Relaxed structures: P-3m1 CaMg2N2(10-11) on Fd-3m Si(111)

4 cells of CaMg2N2(10-11) on 7 of Si(111), with [11-2-3] along [1-21]; the film is strained by −1.4% and −4.9% in the plane and +2.4% along its normal. The learned potential PET-MAD placed the film on the substrate, for up to three pairs of terminations. DFT then relaxed up to 6 Å on each side of the interface, with the rest of the substrate held and the rest of the film rigid, and the same atoms of each slab alone.

The interface (28 Ca, 7 H, 56 Mg, 56 N and 112 Si atoms), relaxed in r2SCAN+rVV10:
259
Lattice="0 6.6516 0 -13.441 -3.3258 0 0 0 60.48" pbc="T T F"
H -13.43 -3.32 7.818
H -11.509 0.006 7.818
H -7.669 0.006 7.818
H -3.829 0.006 7.818
H -9.589 3.332 7.818
H -5.749 3.332 7.818
H -1.909 3.332 7.818
Si -13.432 -3.322 9.312
Si -11.512 0.004 9.312
Si -7.672 0.004 9.312
Si -3.832 0.004 9.312
Si -9.592 3.33 9.312
Si -5.752 3.33 9.312
Si -1.911 3.33 9.312
Si -11.513 -2.215 10.068
Si -13.433 1.111 10.068
Si -9.593 1.111 10.068
Si -5.753 1.111 10.068
Si -1.913 1.111 10.068
Si -7.673 4.437 10.068
Si -3.833 4.437 10.068
Si -11.512 -2.214 12.417
Si -13.432 1.112 12.417
Si -9.591 1.112 12.417
Si -5.751 1.112 12.417
Si -1.911 1.112 12.417
Si -7.671 4.438 12.417
Si -3.831 4.438 12.417
Si -13.431 -1.106 13.196
Si -9.591 -1.106 13.196
Si -5.751 -1.106 13.196
Si -11.511 2.22 13.196
Si -7.671 2.22 13.196
Si -3.831 2.22 13.196
Si -1.911 5.546 13.196
Si -9.601 -1.109 15.543
Si -5.76 -1.109 15.543
Si -11.521 2.217 15.543
Si -7.681 2.217 15.543
Si -3.84 2.217 15.543
Si 0 2.217 15.543
Si -1.92 5.543 15.543
Si -11.521 0 16.327
Si -7.681 0 16.327
Si -3.84 0 16.327
Si 0 0 16.327
Si -9.601 3.326 16.327
Si -5.76 3.326 16.327
Si -1.92 3.326 16.327
Si -11.521 0 18.679
Si -7.681 0 18.679
Si -3.84 0 18.679
Si 0 0 18.679
Si -9.601 3.326 18.679
Si -5.76 3.326 18.679
Si -1.92 3.326 18.679
Si -11.521 -2.217 19.463
Si -9.601 1.109 19.463
Si -5.76 1.109 19.463
Si -1.92 1.109 19.463
Si -7.681 4.434 19.463
Si -3.84 4.434 19.463
Si 0 4.434 19.463
Si -11.521 -2.217 21.814
Si -9.601 1.109 21.814
Si -5.76 1.109 21.814
Si -1.92 1.109 21.814
Si -7.681 4.434 21.814
Si -3.84 4.434 21.814
Si 0 4.434 21.814
Si -9.601 -1.109 22.598
Si -5.76 -1.109 22.598
Si -11.521 2.217 22.598
Si -7.681 2.217 22.598
Si -3.84 2.217 22.598
Si 0 2.217 22.598
Si -1.92 5.543 22.598
Si -9.601 -1.109 24.95
Si -5.76 -1.109 24.95
Si -11.521 2.217 24.95
Si -7.681 2.217 24.95
Si -3.84 2.217 24.95
Si 0 2.217 24.95
Si -1.92 5.543 24.95
Si -11.521 0 25.734
Si -7.681 0 25.734
Si -3.84 0 25.734
Si 0 0 25.734
Si -9.601 3.326 25.734
Si -5.76 3.326 25.734
Si -1.92 3.326 25.734
Si -13.425 -3.311 28.091
Si -11.526 0.004 28.089
Si -7.693 -0.008 28.076
Si -3.843 -0.009 28.075
Si -9.589 3.311 28.113
Si -5.778 3.329 28.106
Si -1.956 3.345 28.111
Si -5.763 1.09 28.818
Si -1.923 1.107 28.823
Si -0.015 4.45 28.837
Si -11.499 -2.208 28.874
Si -9.606 1.082 28.894
Si -7.688 4.451 28.908
Si -3.88 4.455 28.929
Si -5.751 1.09 31.148
Si -11.537 -2.25 31.237
Si -1.954 1.12 31.175
Si -0.034 4.442 31.199
Si -9.613 1.007 31.266
Si -7.708 4.413 31.278
Si -3.941 4.472 31.325
Si -11.539 2.174 31.935
Si -7.663 2.166 31.908
Si -0.027 2.233 31.897
Si -1.957 5.571 31.94
Si -3.847 2.223 31.964
Si -9.624 -1.24 32.263
Si -5.885 -1.027 32.259
Mg -8.02 0.325 33.89
N -9.606 -1.191 34.027
N -6.076 -0.743 33.993
Mg -11.773 -0.883 34.088
Mg -4.594 0.843 34.14
Mg -1.356 1.479 34.268
Ca -7.207 3.592 34.574
Ca -3.742 4.398 34.599
Ca -10.791 2.818 34.846
Ca -0.524 5.261 34.815
N -12.84 -2.419 35.047
N -2.819 0.103 34.994
N -11.917 0.755 35.426
N -8.514 1.64 35.423
N -5.184 2.479 35.412
N -1.805 3.261 35.428
Mg -9.972 0.218 35.837
Mg -13.357 -0.608 36.104
Mg -6.62 1.231 36.084
Mg -3.246 1.93 36.081
Mg -12.72 -2.925 37.048
Mg -2.602 -0.453 36.981
Mg -5.915 -1.284 37.133
Mg -9.307 -2.114 37.213
N -10.777 3.279 37.78
N -7.404 4.126 37.781
N -4.056 4.958 37.825
N -0.708 5.777 37.812
Ca -11.995 1.141 37.872
Ca -8.678 1.938 37.857
Ca -5.218 2.818 37.934
Ca -1.901 3.662 37.936
N -9.802 -0.242 37.98
N -6.437 0.607 38.031
N -13.198 -1.003 38.146
N -3.117 1.514 38.129
Mg -11.306 -1.507 38.772
Mg -7.887 -0.661 38.775
Mg -4.503 0.158 38.78
Mg -1.21 0.976 38.776
Mg -10.647 2.885 39.87
Mg -7.287 3.716 39.87
Mg -3.927 4.547 39.87
Mg -0.567 5.379 39.87
N -12.095 1.569 40.569
N -8.734 2.401 40.569
N -5.374 3.232 40.569
N -2.014 4.063 40.569
Ca -13.3 -0.577 40.721
Ca -9.94 0.254 40.721
Ca -6.58 1.086 40.721
Ca -3.219 1.917 40.721
N -11.144 -1.893 40.875
N -7.784 -1.061 40.875
N -4.424 -0.23 40.875
N -1.064 0.602 40.875
Mg -12.592 3.443 41.573
Mg -9.232 4.275 41.573
Mg -5.872 5.106 41.573
Mg -2.511 5.938 41.573
Mg -11.986 1.201 42.658
Mg -8.626 2.033 42.658
Mg -5.265 2.864 42.658
Mg -1.905 3.696 42.658
N -13.433 -0.114 43.357
N -10.073 0.717 43.357
N -6.713 1.549 43.357
N -3.353 2.38 43.357
Ca -11.278 -1.429 43.509
Ca -7.918 -0.597 43.509
Ca -4.558 0.234 43.509
Ca -1.198 1.066 43.509
N -12.483 3.076 43.663
N -9.123 3.907 43.663
N -5.763 4.739 43.663
N -2.402 5.57 43.663
Mg -10.57 2.592 44.361
Mg -7.21 3.423 44.361
Mg -3.85 4.255 44.361
Mg -0.49 5.086 44.361
Mg -13.325 -0.482 45.447
Mg -9.964 0.35 45.447
Mg -6.604 1.181 45.447
Mg -3.244 2.013 45.447
N -11.412 -0.966 46.145
N -8.051 -0.134 46.145
N -4.691 0.697 46.145
N -1.331 1.529 46.145
Ca -12.617 -3.112 46.297
Ca -9.257 -2.28 46.297
Ca -5.897 -1.449 46.297
Ca -2.536 -0.618 46.297
N -10.461 2.224 46.452
N -7.101 3.056 46.452
N -3.741 3.887 46.452
N -0.381 4.718 46.452
Mg -11.909 0.909 47.149
Mg -8.549 1.74 47.149
Mg -5.189 2.572 47.149
Mg -1.828 3.403 47.149
Mg -11.287 -1.352 48.222
Mg -7.927 -0.52 48.222
Mg -4.567 0.311 48.222
Mg -1.206 1.143 48.222
N -12.73 -2.687 48.88
N -9.37 -1.855 48.88
N -6.009 -1.024 48.88
N -2.649 -0.193 48.88
Ca -10.57 2.633 49.071
Ca -7.21 3.464 49.071
Ca -3.849 4.296 49.071
Ca -0.489 5.127 49.071
N -11.775 0.494 49.239
N -8.415 1.325 49.239
N -5.054 2.157 49.239
N -1.694 2.988 49.239
Mg -13.224 -0.813 49.962
Mg -9.864 0.019 49.962
Mg -6.503 0.85 49.962
Mg -3.143 1.682 49.962
Mg -12.592 3.532 50.92
Mg -9.232 4.363 50.92
Mg -5.872 5.195 50.92
Mg -2.511 6.026 50.92
N -10.681 3.047 51.604
N -7.321 3.878 51.604
N -3.961 4.71 51.604
N -0.6 5.541 51.604
N -13.067 -1.275 52.04
N -9.706 -0.443 52.04
N -6.346 0.388 52.04
Ca -11.912 0.989 51.992
N -2.986 1.22 52.04
Ca -8.551 1.82 51.992
Ca -5.191 2.651 51.992
Ca -1.831 3.483 51.992
Mg -11.144 -1.807 52.613
Mg -7.784 -0.975 52.613
Mg -4.424 -0.144 52.613
Mg -1.063 0.688 52.613

The strained slab of P-3m1 CaMg2N2(10-11) alone (28 Ca, 56 Mg and 56 N atoms), relaxed in r2SCAN+rVV10:
140
Lattice="0 6.6516 0 -13.441 -3.3258 0 0 0 32" pbc="T T F"
Mg -11.425 -1.053 6.905
Mg -8.065 -0.222 6.905
Mg -4.705 0.61 6.905
Mg -1.344 1.441 6.905
N -12.86 -2.422 7.461
N -9.5 -1.59 7.462
N -6.139 -0.759 7.462
N -2.779 0.073 7.461
Ca -10.643 2.795 7.51
Ca -7.283 3.627 7.511
Ca -3.924 4.458 7.51
Ca -0.563 5.289 7.509
N -11.886 0.743 7.899
N -8.525 1.574 7.899
N -5.165 2.405 7.9
N -1.805 3.237 7.899
Mg -13.336 -0.574 8.584
Mg -9.976 0.258 8.584
Mg -6.616 1.089 8.584
Mg -3.255 1.92 8.584
Mg -12.696 -2.892 9.543
Mg -9.336 -2.06 9.544
Mg -5.975 -1.228 9.544
Mg -2.615 -0.397 9.544
N -10.782 3.279 10.254
N -7.422 4.111 10.254
N -4.061 4.942 10.254
N -0.701 5.774 10.254
Ca -11.993 1.153 10.444
Ca -8.633 1.984 10.445
Ca -5.272 2.815 10.444
Ca -1.912 3.647 10.444
N -13.19 -1.012 10.616
N -9.83 -0.18 10.616
N -6.47 0.651 10.616
N -3.11 1.482 10.616
Mg -11.274 -1.513 11.279
Mg -7.913 -0.681 11.279
Mg -4.553 0.15 11.279
Mg -1.192 0.982 11.279
Mg -10.653 2.883 12.36
Mg -7.293 3.714 12.36
Mg -3.932 4.545 12.36
Mg -0.572 5.377 12.36
N -12.1 1.567 13.058
N -8.74 2.399 13.058
N -5.38 3.23 13.058
N -2.019 4.061 13.058
Ca -13.306 -0.579 13.21
Ca -9.945 0.252 13.21
Ca -6.585 1.084 13.21
Ca -3.225 1.915 13.21
N -11.15 -1.895 13.365
N -7.79 -1.063 13.365
N -4.429 -0.232 13.365
N -1.069 0.6 13.365
Mg -12.598 3.441 14.063
Mg -9.237 4.273 14.063
Mg -5.877 5.104 14.063
Mg -2.517 5.936 14.063
Mg -11.991 1.199 15.148
Mg -8.631 2.031 15.148
Mg -5.271 2.862 15.148
Mg -1.911 3.694 15.148
N -13.439 -0.116 15.847
N -10.079 0.715 15.847
N -6.718 1.547 15.847
N -3.358 2.378 15.847
Ca -11.284 -1.431 15.999
Ca -7.924 -0.599 15.999
Ca -4.563 0.232 15.999
Ca -1.203 1.063 15.999
N -12.489 3.074 16.153
N -9.128 3.905 16.153
N -5.768 4.737 16.153
N -2.408 5.568 16.153
Mg -10.576 2.59 16.851
Mg -7.216 3.421 16.851
Mg -3.855 4.253 16.851
Mg -0.495 5.084 16.851
Mg -13.33 -0.484 17.936
Mg -9.97 0.348 17.936
Mg -6.61 1.179 17.936
Mg -3.249 2.011 17.936
N -11.417 -0.968 18.635
N -8.057 -0.136 18.635
N -4.697 0.695 18.635
N -1.336 1.527 18.635
Ca -12.623 -3.114 18.787
Ca -9.262 -2.283 18.787
Ca -5.902 -1.451 18.787
Ca -2.542 -0.62 18.787
N -10.467 2.222 18.941
N -7.107 3.054 18.941
N -3.746 3.885 18.941
N -0.386 4.716 18.941
Mg -11.915 0.907 19.639
Mg -8.554 1.738 19.639
Mg -5.194 2.57 19.639
Mg -1.834 3.401 19.639
Mg -11.293 -1.354 20.712
Mg -7.932 -0.522 20.712
Mg -4.572 0.309 20.712
Mg -1.212 1.141 20.712
N -12.735 -2.689 21.37
N -9.375 -1.857 21.37
N -6.015 -1.026 21.37
N -2.655 -0.194 21.37
Ca -10.575 2.631 21.561
Ca -7.215 3.462 21.561
Ca -3.855 4.294 21.561
Ca -0.495 5.125 21.561
N -11.78 0.492 21.729
N -8.42 1.323 21.729
N -5.06 2.155 21.729
N -1.7 2.986 21.729
Mg -13.229 -0.815 22.452
Mg -9.869 0.017 22.452
Mg -6.509 0.848 22.452
Mg -3.149 1.68 22.452
Mg -12.598 3.53 23.41
Mg -9.237 4.361 23.41
Mg -5.877 5.193 23.41
Mg -2.517 6.024 23.41
N -10.687 3.045 24.094
N -7.326 3.876 24.094
N -3.966 4.708 24.094
N -0.606 5.539 24.094
N -13.072 -1.277 24.53
N -9.712 -0.445 24.53
N -6.352 0.386 24.53
Ca -11.917 0.986 24.482
N -2.991 1.218 24.53
Ca -8.557 1.818 24.482
Ca -5.197 2.649 24.482
Ca -1.836 3.481 24.482
Mg -11.15 -1.809 25.103
Mg -7.789 -0.977 25.103
Mg -4.429 -0.146 25.103
Mg -1.069 0.686 25.103
